Relaxed structures: F-43m AgI(110) on Fm-3m Na2Se(110)

1 cell of AgI(110) on 1 of Na2Se(110), with [1-10] along [1-10]; the film is strained by +3.4% and +3.4% in the plane and −4.4% along its normal. The learned potential PET-MAD placed the film on the substrate, for up to three pairs of terminations. DFT then relaxed up to 6 Å on each side of the interface, with the rest of the substrate held and the rest of the film rigid, and the same atoms of each slab alone.

The interface (8 Ag, 8 I, 16 Na and 8 Se atoms), relaxed in r2SCAN+rVV10:
40
Lattice="4.7628 0 0 0 6.7356 0 0 0 48" pbc="T T F"
Na 0.004 1.824 6.759
Se 2.386 3.365 6.766
Na 0.005 4.904 6.766
Se 4.762 0.001 9.005
Na 2.381 1.697 9.094
Na 2.379 5.037 9.091
Na 0 1.684 11.456
Se 2.381 3.368 11.456
Na 0 5.052 11.456
Se 0 0 13.837
Na 2.381 1.684 13.837
Na 2.381 5.052 13.837
Na 0 1.684 16.218
Se 2.381 3.368 16.218
Na 0 5.052 16.218
Se 0 0 18.6
Na 2.381 1.684 18.6
Na 2.381 5.052 18.6
Na 4.762 1.714 20.931
Se 2.38 3.38 20.995
Na 0 5.024 20.951
Na 2.378 1.522 23.182
Se 4.76 6.679 23.229
Na 2.383 5.019 23.571
Ag 4.746 1.216 25.479
I 2.362 2.94 25.875
I 4.732 6.409 27.899
Ag 2.35 4.877 28.024
Ag 4.724 1.442 30.16
I 2.342 3.002 30.158
Ag 2.343 4.81 32.36
I 4.723 6.37 32.358
Ag 4.724 1.442 34.56
I 2.342 3.002 34.559
Ag 2.343 4.81 36.761
I 4.723 6.37 36.759
I 2.351 2.915 38.912
Ag 4.734 1.357 39.073
Ag 2.354 5.505 40.041
I 4.736 6.33 41.241

The strained slab of F-43m AgI(110) alone (8 Ag and 8 I atoms), relaxed in r2SCAN+rVV10:
16
Lattice="4.7628 0 0 0 6.7356 0 0 0 28.8" pbc="T T F"
I 2.854 2.899 6.673
Ag 0.505 2.156 7.971
Ag 2.114 4.686 8.679
I 4.597 6.272 8.902
Ag 4.724 1.442 11.045
I 2.342 3.002 11.043
Ag 2.343 4.81 13.245
I 4.723 6.37 13.244
Ag 4.724 1.442 15.446
I 2.342 3.002 15.444
Ag 2.343 4.81 17.646
I 4.723 6.37 17.645
I 2.351 2.915 19.797
Ag 4.734 1.357 19.958
Ag 2.354 5.505 20.927
I 4.736 6.33 22.127
